Relaxed structures from a DFT study of CH3CH2OH adsorbed on Co(0001)

They can include metastable forms and reference structures, such as a clean host or a free molecule. Learned potentials proposed many of the starting structures, and made any amorphous part.

A slab (C2Co64H6O, net moment 103.9 μB), relaxed in rev-vdW-DF2 with the first 32 atoms held:
73
Lattice="9.913 0 0 -4.9565 8.5849 0 0 0 25" pbc="T T F"
Co 0 1.431 6
Co 2.478 1.431 6
Co 4.957 1.431 6
Co 7.435 1.431 6
Co -1.239 3.577 6
Co 1.239 3.577 6
Co 3.717 3.577 6
Co 6.196 3.577 6
Co -2.478 5.723 6
Co 0 5.723 6
Co 2.478 5.723 6
Co 4.957 5.723 6
Co -3.717 7.87 6
Co -1.239 7.87 6
Co 1.239 7.87 6
Co 3.717 7.87 6
Co 1.239 0.715 8.001
Co 3.717 0.715 8.001
Co 6.196 0.715 8.001
Co 8.674 0.715 8.001
Co 0 2.862 8.001
Co 2.478 2.862 8.001
Co 4.957 2.862 8.001
Co 7.435 2.862 8.001
Co -1.239 5.008 8.001
Co 1.239 5.008 8.001
Co 3.717 5.008 8.001
Co 6.196 5.008 8.001
Co -2.478 7.154 8.001
Co 0 7.154 8.001
Co 2.478 7.154 8.001
Co 4.957 7.154 8.001
Co 2.49 1.424 10.032
Co 4.966 1.424 10.04
Co 7.442 1.426 10.032
Co 3.728 3.573 10.035
Co 6.207 3.573 10.039
Co -2.47 5.715 10.039
Co 0.009 5.718 10.036
Co 2.489 5.715 10.036
Co 4.967 5.717 10.043
Co -3.71 7.861 10.036
Co -1.23 7.863 10.04
Co 1.249 7.864 10.039
Co 3.729 7.86 10.033
Co 0.01 1.443 10.057
Co -1.215 3.563 10.061
Co 1.235 3.563 10.058
Co 1.253 0.692 11.964
Co 3.724 0.71 11.985
Co 6.202 0.709 11.984
Co 8.669 0.687 11.955
Co 2.506 2.852 11.965
Co 4.963 2.857 11.983
Co 7.425 2.852 11.972
Co -1.242 5.019 11.972
Co 1.253 5.019 11.969
Co 3.726 5.003 11.98
Co 6.201 5.004 11.985
Co -2.473 7.151 11.984
Co 0.007 7.155 11.98
Co 2.487 7.15 11.981
Co 4.962 7.15 11.986
Co 0.01 2.861 12.097
H -0.239 1.726 14.312
O -0.077 2.691 14.259
H 1.106 5.093 14.482
H 1.983 2.739 14.663
C 1.033 3.035 15.146
C 0.989 4.517 15.418
H 0.035 4.808 15.881
H 0.913 2.453 16.073
H 1.816 4.8 16.085

A slab (C2Co64H6O, net moment 103.9 μB), relaxed in rev-vdW-DF2 with the first 32 atoms held:
73
Lattice="9.913 0 0 -4.9565 8.5849 0 0 0 25" pbc="T T F"
Co 0 1.431 6
Co 2.478 1.431 6
Co 4.957 1.431 6
Co 7.435 1.431 6
Co -1.239 3.577 6
Co 1.239 3.577 6
Co 3.717 3.577 6
Co 6.196 3.577 6
Co -2.478 5.723 6
Co 0 5.723 6
Co 2.478 5.723 6
Co 4.957 5.723 6
Co -3.717 7.87 6
Co -1.239 7.87 6
Co 1.239 7.87 6
Co 3.717 7.87 6
Co 1.239 0.715 8.001
Co 3.717 0.715 8.001
Co 6.196 0.715 8.001
Co 8.674 0.715 8.001
Co 0 2.862 8.001
Co 2.478 2.862 8.001
Co 4.957 2.862 8.001
Co 7.435 2.862 8.001
Co -1.239 5.008 8.001
Co 1.239 5.008 8.001
Co 3.717 5.008 8.001
Co 6.196 5.008 8.001
Co -2.478 7.154 8.001
Co 0 7.154 8.001
Co 2.478 7.154 8.001
Co 4.957 7.154 8.001
Co 0.011 1.425 10.042
Co 2.487 1.422 10.039
Co 4.965 1.427 10.033
Co 7.448 1.425 10.034
Co -1.227 3.57 10.034
Co 1.247 3.57 10.035
Co 3.728 3.572 10.039
Co 6.206 3.571 10.04
Co -2.47 5.717 10.034
Co 2.49 5.716 10.033
Co 4.967 5.718 10.04
Co -3.707 7.867 10.038
Co 3.728 7.867 10.037
Co 0.01 5.734 10.056
Co -1.215 7.855 10.06
Co 1.235 7.855 10.057
Co 1.244 0.712 11.985
Co 3.718 0.728 11.972
Co 6.217 0.732 11.959
Co 8.681 0.713 11.986
Co 0.006 2.857 11.981
Co 2.486 2.858 11.981
Co 4.965 2.86 11.984
Co 7.443 2.857 11.984
Co -1.245 4.987 11.963
Co 1.258 4.99 11.967
Co 3.728 5.004 11.983
Co 6.2 5.002 11.984
Co -2.492 7.148 11.968
Co 2.505 7.153 11.967
Co 4.962 7.151 11.984
Co 0.006 7.146 12.094
O -0.027 7.298 14.225
H 0.772 7.783 14.51
H 1.256 4.884 14.581
H -1.13 5.656 14.696
C -0.329 6.238 15.178
C 0.875 5.378 15.491
H 1.693 5.972 15.929
H -0.741 6.711 16.084
H 0.599 4.594 16.212

A slab (C2Co64H6O, net moment 103.9 μB), relaxed in rev-vdW-DF2 with the first 32 atoms held:
73
Lattice="9.913 0 0 -4.9565 8.5849 0 0 0 25" pbc="T T F"
Co 0 1.431 6
Co 2.478 1.431 6
Co 4.957 1.431 6
Co 7.435 1.431 6
Co -1.239 3.577 6
Co 1.239 3.577 6
Co 3.717 3.577 6
Co 6.196 3.577 6
Co -2.478 5.723 6
Co 0 5.723 6
Co 2.478 5.723 6
Co 4.957 5.723 6
Co -3.717 7.87 6
Co -1.239 7.87 6
Co 1.239 7.87 6
Co 3.717 7.87 6
Co 1.239 0.715 8.001
Co 3.717 0.715 8.001
Co 6.196 0.715 8.001
Co 8.674 0.715 8.001
Co 0 2.862 8.001
Co 2.478 2.862 8.001
Co 4.957 2.862 8.001
Co 7.435 2.862 8.001
Co -1.239 5.008 8.001
Co 1.239 5.008 8.001
Co 3.717 5.008 8.001
Co 6.196 5.008 8.001
Co -2.478 7.154 8.001
Co 0 7.154 8.001
Co 2.478 7.154 8.001
Co 4.957 7.154 8.001
Co 0.009 1.427 10.035
Co 2.49 1.425 10.036
Co 4.967 1.426 10.042
Co 7.444 1.423 10.039
Co -1.229 3.572 10.039
Co 1.249 3.572 10.04
Co 3.729 3.571 10.036
Co 6.204 3.57 10.035
Co -2.467 5.717 10.034
Co 0.01 5.718 10.04
Co 2.487 5.717 10.033
Co -1.228 7.867 10.035
Co 1.248 7.868 10.035
Co 4.967 5.734 10.056
Co -3.722 7.856 10.057
Co 3.742 7.856 10.06
Co 1.257 0.728 11.966
Co 3.726 0.713 11.983
Co 6.2 0.711 11.986
Co 8.67 0.726 11.973
Co 0.007 2.862 11.983
Co 2.486 2.859 11.984
Co 4.962 2.857 11.981
Co 7.441 2.858 11.981
Co -1.229 5.004 11.983
Co 1.245 5.004 11.987
Co 3.712 4.991 11.965
Co 6.212 4.989 11.967
Co 2.46 7.148 11.961
Co -2.449 7.151 11.964
Co 0.006 7.151 11.985
Co 4.966 7.147 12.093
O 4.855 7.262 14.224
H 4.024 6.835 14.509
H 6.242 4.904 14.577
H -3.082 7.342 14.698
C -3.998 6.963 15.177
C 6.019 5.487 15.488
H 5.084 5.099 15.924
H -4.187 7.56 16.084
H 6.831 5.311 16.209

A slab (C2Co64H6O, net moment 103.9 μB), relaxed in rev-vdW-DF2 with the first 32 atoms held:
73
Lattice="9.913 0 0 -4.9565 8.5849 0 0 0 25" pbc="T T F"
Co 0 1.431 6
Co 2.478 1.431 6
Co 4.957 1.431 6
Co 7.435 1.431 6
Co -1.239 3.577 6
Co 1.239 3.577 6
Co 3.717 3.577 6
Co 6.196 3.577 6
Co -2.478 5.723 6
Co 0 5.723 6
Co 2.478 5.723 6
Co 4.957 5.723 6
Co -3.717 7.87 6
Co -1.239 7.87 6
Co 1.239 7.87 6
Co 3.717 7.87 6
Co 1.239 0.715 8.001
Co 3.717 0.715 8.001
Co 6.196 0.715 8.001
Co 8.674 0.715 8.001
Co 0 2.862 8.001
Co 2.478 2.862 8.001
Co 4.957 2.862 8.001
Co 7.435 2.862 8.001
Co -1.239 5.008 8.001
Co 1.239 5.008 8.001
Co 3.717 5.008 8.001
Co 6.196 5.008 8.001
Co -2.478 7.154 8.001
Co 0 7.154 8.001
Co 2.478 7.154 8.001
Co 4.957 7.154 8.001
Co 0.011 1.426 10.042
Co 2.487 1.423 10.039
Co 4.966 1.427 10.035
Co 7.446 1.425 10.036
Co -1.228 3.571 10.036
Co 1.247 3.57 10.035
Co 3.727 3.572 10.039
Co 6.205 3.572 10.04
Co -2.47 5.717 10.033
Co 2.49 5.717 10.034
Co 4.967 5.718 10.04
Co -3.708 7.868 10.035
Co 3.728 7.867 10.035
Co 0.01 5.734 10.056
Co -1.215 7.856 10.06
Co 1.235 7.856 10.057
Co 1.244 0.711 11.986
Co 3.714 0.726 11.973
Co 6.213 0.728 11.966
Co 8.682 0.713 11.983
Co 0.006 2.857 11.981
Co 2.485 2.858 11.981
Co 4.964 2.862 11.983
Co 7.443 2.859 11.984
Co -1.245 4.991 11.965
Co 1.256 4.989 11.967
Co 3.728 5.004 11.983
Co 6.201 5.004 11.987
Co -2.496 7.148 11.961
Co 2.508 7.151 11.964
Co 4.963 7.151 11.985
Co 0.01 7.147 12.093
O -0.1 7.259 14.224
H -0.925 6.819 14.511
H 1.32 4.922 14.578
H 1.875 7.368 14.693
C 0.966 6.976 15.176
C 1.091 5.502 15.488
H 0.163 5.102 15.928
H 0.771 7.573 16.082
H 1.908 5.339 16.208

A slab (C2Co64H6O, net moment 103.9 μB), relaxed in rev-vdW-DF2 with the first 32 atoms held:
73
Lattice="9.913 0 0 -4.9565 8.5849 0 0 0 25" pbc="T T F"
Co 0 1.431 6
Co 2.478 1.431 6
Co 4.957 1.431 6
Co 7.435 1.431 6
Co -1.239 3.577 6
Co 1.239 3.577 6
Co 3.717 3.577 6
Co 6.196 3.577 6
Co -2.478 5.723 6
Co 0 5.723 6
Co 2.478 5.723 6
Co 4.957 5.723 6
Co -3.717 7.87 6
Co -1.239 7.87 6
Co 1.239 7.87 6
Co 3.717 7.87 6
Co 1.239 0.715 8.001
Co 3.717 0.715 8.001
Co 6.196 0.715 8.001
Co 8.674 0.715 8.001
Co 0 2.862 8.001
Co 2.478 2.862 8.001
Co 4.957 2.862 8.001
Co 7.435 2.862 8.001
Co -1.239 5.008 8.001
Co 1.239 5.008 8.001
Co 3.717 5.008 8.001
Co 6.196 5.008 8.001
Co -2.478 7.154 8.001
Co 0 7.154 8.001
Co 2.478 7.154 8.001
Co 4.957 7.154 8.001
Co 2.49 1.427 10.034
Co 4.968 1.427 10.039
Co -1.23 3.573 10.035
Co 1.251 3.57 10.034
Co 3.728 3.571 10.042
Co 6.204 3.569 10.039
Co -2.468 5.718 10.041
Co 0.01 5.718 10.04
Co 2.49 5.715 10.034
Co 4.964 5.715 10.036
Co -3.705 7.862 10.032
Co -1.23 7.863 10.04
Co 1.247 7.865 10.033
Co -0.004 1.417 10.055
Co 7.458 1.418 10.06
Co 3.728 7.881 10.056
Co 1.266 0.708 11.963
Co 3.723 0.711 11.983
Co 6.185 0.708 11.972
Co 0.015 2.875 11.963
Co 2.486 2.858 11.981
Co 4.962 2.858 11.985
Co 7.434 2.875 11.971
Co -1.231 5.007 11.984
Co 1.248 5.003 11.983
Co 3.724 5.004 11.986
Co 6.201 5.005 11.985
Co -2.471 7.149 11.986
Co 0.006 7.147 11.984
Co 2.475 7.128 11.959
Co 4.971 7.131 11.966
Co 8.683 0.715 12.091
O 8.601 0.627 14.226
H 3.577 8.25 14.4
H 0.713 0.779 14.757
H -0.271 2.263 14.838
C -0.265 1.188 15.07
C 9.362 0.919 16.531
H 4.402 8.423 16.742
H 8.39 1.338 16.825
H 0.232 1.377 17.153
